Relaxed crystal structures

Na5WO4N (Cmc21), relaxed in r2SCAN+rVV10:
{"group": "Cmc2_1", "cell": {"a": 9.765, "b": 5.735, "c": 10.508}, "sites": [["Na", "4a", 0, 0.0893, 0], ["Na", "8b", 0.1847, 0.1507, 0.2303], ["Na", "8b", 0.1919, 0.4812, 0.4786], ["W", "4a", 0, 0.2904, 0.7147], ["O", "8b", 0.1358, 0.221, 0.8454], ["O", "8b", 0.1371, 0.1688, 0.6], ["N", "4a", 0, 0.4044, 0.185]]}

Na3WO3N (Pmn21), relaxed in r2SCAN+rVV10:
{"group": "Pmn2_1", "cell": {"a": 7.298, "b": 6.18, "c": 5.489}, "sites": [["Na", "4b", 0.244, 0.3291, 0.985], ["Na", "2a", 0.5, 0.8266, 0.9822], ["W", "2a", 0, 0.8295, -0.0021], ["O", "4b", 0.2079, 0.6876, 0.899], ["O", "2a", 0, 0.1132, 0.9005], ["N", "2a", 0, 0.8267, 0.3176]]}

WO2Cl2 (Fmm2), relaxed in r2SCAN+rVV10:
{"group": "Fmm2", "cell": {"a": 13.962, "b": 5.42, "c": 5.451}, "sites": [["W", "4a", 0, 0, 0], ["O", "8c", 0, 0.2483, 0.2084], ["Cl", "8d", 0.1619, 0, 0.9283]]}

WO2Cl2 (Fmm2), relaxed in PBEsol:
{"group": "Fmm2", "cell": {"a": 14.741, "b": 5.429, "c": 5.445}, "sites": [["W", "4a", 0, 0, 0], ["O", "8c", 0, 0.2481, 0.2117], ["Cl", "8d", 0.1533, 0, 0.9312]]}

GdWO3N (Cc), relaxed in r2SCAN+rVV10:
{"group": "Cc", "cell": {"a": 7.574, "b": 11.301, "c": 5.325, "beta": 137.77}, "sites": [["Gd", "4a", 0.75, 0.3789, 0.75], ["W", "4a", 0.7598, 0.8624, 0.7604], ["N", "4a", 0.9948, 0.9553, 0.1429], ["O", "4a", 0.5044, 0.9561, 0.3561], ["O", "4a", 0.5694, 0.7866, 0.814], ["O", "4a", 0.9305, 0.787, 0.6752]]}

LaWO3N (Cc), relaxed in r2SCAN+rVV10:
{"group": "Cc", "cell": {"a": 7.668, "b": 11.864, "c": 5.428, "beta": 136.43}, "sites": [["La", "4a", 0.75, 0.378, 0.75], ["W", "4a", 0.7602, 0.8692, 0.7587], ["N", "4a", 1.0006, 0.9526, 0.1344], ["O", "4a", 0.5154, 0.9575, 0.3703], ["O", "4a", 0.6063, 0.7928, 0.8553], ["O", "4a", 0.9127, 0.7869, 0.6679]]}

ThWO2N2 (I41), relaxed in r2SCAN+rVV10:
{"group": "I4_1", "cell": {"a": 5.289, "c": 11.658}, "sites": [["Th", "4a", 0, 0, 0.5], ["W", "4a", 0, 0, -0.0027], ["N", "8b", 0.2335, 0.1533, 0.087], ["O", "8b", 0.1543, 0.7254, 0.923]]}

CeWO3N (Cc), relaxed in r2SCAN+rVV10:
{"group": "Cc", "cell": {"a": 7.648, "b": 11.707, "c": 5.405, "beta": 136.75}, "sites": [["Ce", "4a", 0.75, 0.3784, 0.75], ["W", "4a", 0.7607, 0.8678, 0.7601], ["N", "4a", 0.9991, 0.9536, 0.1394], ["O", "4a", 0.5131, 0.957, 0.3673], ["O", "4a", 0.5986, 0.7914, 0.8467], ["O", "4a", 0.9188, 0.7869, 0.6726]]}

YWO3N (Cc), relaxed in r2SCAN+rVV10:
{"group": "Cc", "cell": {"a": 7.544, "b": 11.157, "c": 5.282, "beta": 138.1}, "sites": [["Y", "4a", 0.75, 0.3789, 0.75], ["W", "4a", 0.7595, 0.8603, 0.7604], ["N", "4a", 0.9935, 0.9559, 0.1436], ["O", "4a", 0.5003, 0.9556, 0.3504], ["O", "4a", 0.5568, 0.7855, 0.8001], ["O", "4a", 0.9344, 0.7873, 0.6748]]}

YWO3N (Pc), relaxed in r2SCAN+rVV10:
{"group": "Pc", "cell": {"a": 5.039, "b": 5.531, "c": 5.299, "beta": 95.5}, "sites": [["Y", "2a", 0, 0.7621, 0.25], ["W", "2a", 0.4954, 0.2971, 0.2451], ["N", "2a", 0.267, 0.0914, 0.1019], ["O", "2a", 0.7524, 0.0972, 0.3998], ["O", "2a", 0.2752, 0.4316, 0.4929], ["O", "2a", 0.7364, 0.4237, 0.0152]]}

CmWO3N (Cc), relaxed in r2SCAN+rVV10:
{"group": "Cc", "cell": {"a": 7.595, "b": 11.496, "c": 5.358, "beta": 137.14}, "sites": [["Cm", "4a", 0.75, 0.379, 0.75], ["W", "4a", 0.7612, 0.8659, 0.7616], ["N", "4a", 0.9995, 0.9547, 0.144], ["O", "4a", 0.5103, 0.9572, 0.3633], ["O", "4a", 0.5878, 0.7893, 0.836], ["O", "4a", 0.9255, 0.7867, 0.6759]]}

GdWO3N (P1), relaxed in r2SCAN+rVV10:
{"group": "P1", "cell": {"a": 5.127, "b": 5.303, "c": 6.543, "alpha": 112.34, "beta": 109.11, "gamma": 92.28}, "sites": [["Gd", "1a", 0.5, 0.5, 0], ["Gd", "1a", 0.7487, 0.2377, 0.4911], ["W", "1a", 0.0111, 0.0002, -0.0351], ["W", "1a", 0.2437, 0.7404, 0.5117], ["N", "1a", 0.3232, 0.2342, 0.1727], ["N", "1a", 0.1663, 0.0623, 0.6829], ["O", "1a", 0.836, 0.9249, 0.1479], ["O", "1a", 0.092, 0.6477, 0.8163], ["O", "1a", 0.7559, 0.1919, 0.8367], ["O", "1a", 0.5154, 0.5934, 0.6729], ["O", "1a", 0.4173, 0.8216, 0.3379], ["O", "1a", 0.9005, 0.5158, 0.3325]]}

CmWO3N (P1), relaxed in r2SCAN+rVV10:
{"group": "P1", "cell": {"a": 5.186, "b": 5.347, "c": 6.671, "alpha": 112.56, "beta": 109.62, "gamma": 91.74}, "sites": [["Cm", "1a", 0.5, 0.5, 0], ["Cm", "1a", 0.753, 0.2417, 0.4921], ["W", "1a", 0.014, 0.0033, 0.9694], ["W", "1a", 0.247, 0.7458, 0.5095], ["N", "1a", 0.3262, 0.2346, 0.1716], ["N", "1a", 0.1727, 0.0627, 0.6847], ["O", "1a", 0.8432, 0.9319, 0.1494], ["O", "1a", 0.0863, 0.6522, 0.8222], ["O", "1a", 0.762, 0.1904, 0.8376], ["O", "1a", 0.5065, 0.5956, 0.6716], ["O", "1a", 0.4196, 0.8257, 0.3406], ["O", "1a", 0.9067, 0.5232, 0.3349]]}

CmWO3N (P-1), relaxed in r2SCAN+rVV10:
{"group": "P-1", "cell": {"a": 5.157, "b": 5.359, "c": 6.532, "alpha": 111.97, "beta": 107.46, "gamma": 93.15}, "sites": [["Cm", "2i", 0.3755, 0.1356, 0.7534], ["W", "2i", 0.8883, 0.622, 0.7109], ["N", "2i", 0.9643, 0.2901, 0.5576], ["O", "2i", 0.2113, 0.8499, 0.9209], ["O", "2i", 0.7133, 0.5597, 0.8989], ["O", "2i", 0.6123, 0.7904, 0.5817]]}
